Relaxed structures: In0.625Al0.375As0.1875P0.8125/In0.75Ga0.25As0.375P0.625 on InP(001)

Each layer is strained to the substrate's lattice, and an alloy is one quasirandom cell.

A superlattice of the two layers (Al7As15Ga7In34P33), relaxed in r2SCAN:
96
Lattice="8.3226 0 0 0 8.3226 0 0 0 34.285" pbc="T T T"
In 4.166 0.04 0.654
In 8.309 0.041 0.723
In 4.12 4.124 0.683
In 0.037 4.123 0.755
P 6.22 4.142 2.1
P 6.218 0.016 2.178
P 2.1 4.065 2.231
As 2.098 0.097 2.283
In 6.225 2.124 3.611
Al 2.092 2.163 3.636
In 6.227 6.196 3.586
In 2.089 6.171 3.663
P 0.1 2.206 4.955
P 4.054 2.203 4.995
P 4.181 6.129 5.109
P 8.297 6.129 5.084
In -0.001 0.047 6.336
In 4.157 0.037 6.368
Al 0.016 4.123 6.38
Al 4.139 4.13 6.406
P 6.248 4.034 7.617
P 2.066 4.149 7.722
P 6.25 0.115 7.786
As 2.066 0 7.907
In 6.281 6.195 9.031
Al 6.245 2.117 9.052
Al 2.076 2.156 9.101
Al 2.032 6.154 9.079
P 4.173 2.106 10.31
P 8.311 2.104 10.312
P 0.098 6.218 10.436
As 4.06 6.221 10.437
In 0.008 0.04 11.835
In 4.162 0.081 11.877
In 0.025 4.118 11.864
In 4.142 4.081 11.907
P 6.258 4.158 13.284
P 6.259 8.321 13.327
P 2.069 4.029 13.376
As 2.07 0.122 13.468
In 6.263 2.11 14.759
Al 2.07 2.176 14.834
In 2.078 6.15 14.785
In 6.252 6.207 14.773
P 4.085 2.201 16.126
P 0.085 2.198 16.171
P 4.16 6.126 16.233
P 0.009 6.129 16.262
In 4.126 0.033 17.501
Ga 4.186 4.129 17.542
In 0.046 0.029 17.55
Ga 8.304 4.131 17.578
P 6.228 4.143 18.834
As 2.103 4.076 18.946
As 6.228 8.319 19.002
As 2.108 0.096 19.123
In 6.197 2.159 20.426
In 6.198 6.145 20.434
Ga 2.14 2.13 20.473
In 2.129 6.201 20.49
As 0.089 2.107 21.841
P 4.078 2.108 21.858
P 4.171 6.223 21.98
As 8.316 6.225 21.97
In 4.165 0.04 23.38
In 4.127 4.126 23.409
In 8.314 0.048 23.451
In 0.034 4.121 23.477
P 6.226 4.149 24.833
P 6.223 0.011 24.897
P 2.097 4.061 24.943
As 2.097 0.109 25.016
In 6.236 2.117 26.324
In 6.237 6.203 26.326
Ga 2.088 2.183 26.381
In 2.085 6.161 26.369
P 0.085 2.196 27.709
P 4.077 2.198 27.708
P 4.164 6.126 27.812
P 8.32 6.129 27.816
In 0.044 0.032 29.098
In 4.123 0.031 29.073
Ga 4.181 4.128 29.113
Ga 8.304 4.127 29.128
P 6.23 4.136 30.391
As 2.096 4.074 30.507
As 6.233 8.32 30.563
As 2.097 0.093 30.683
Ga 2.134 2.127 32.031
In 6.195 2.157 31.987
In 6.192 6.142 31.99
In 2.128 6.199 32.053
As 0.087 2.106 33.405
P 4.073 2.107 33.415
P 4.171 6.22 33.537
As 8.31 6.222 33.525
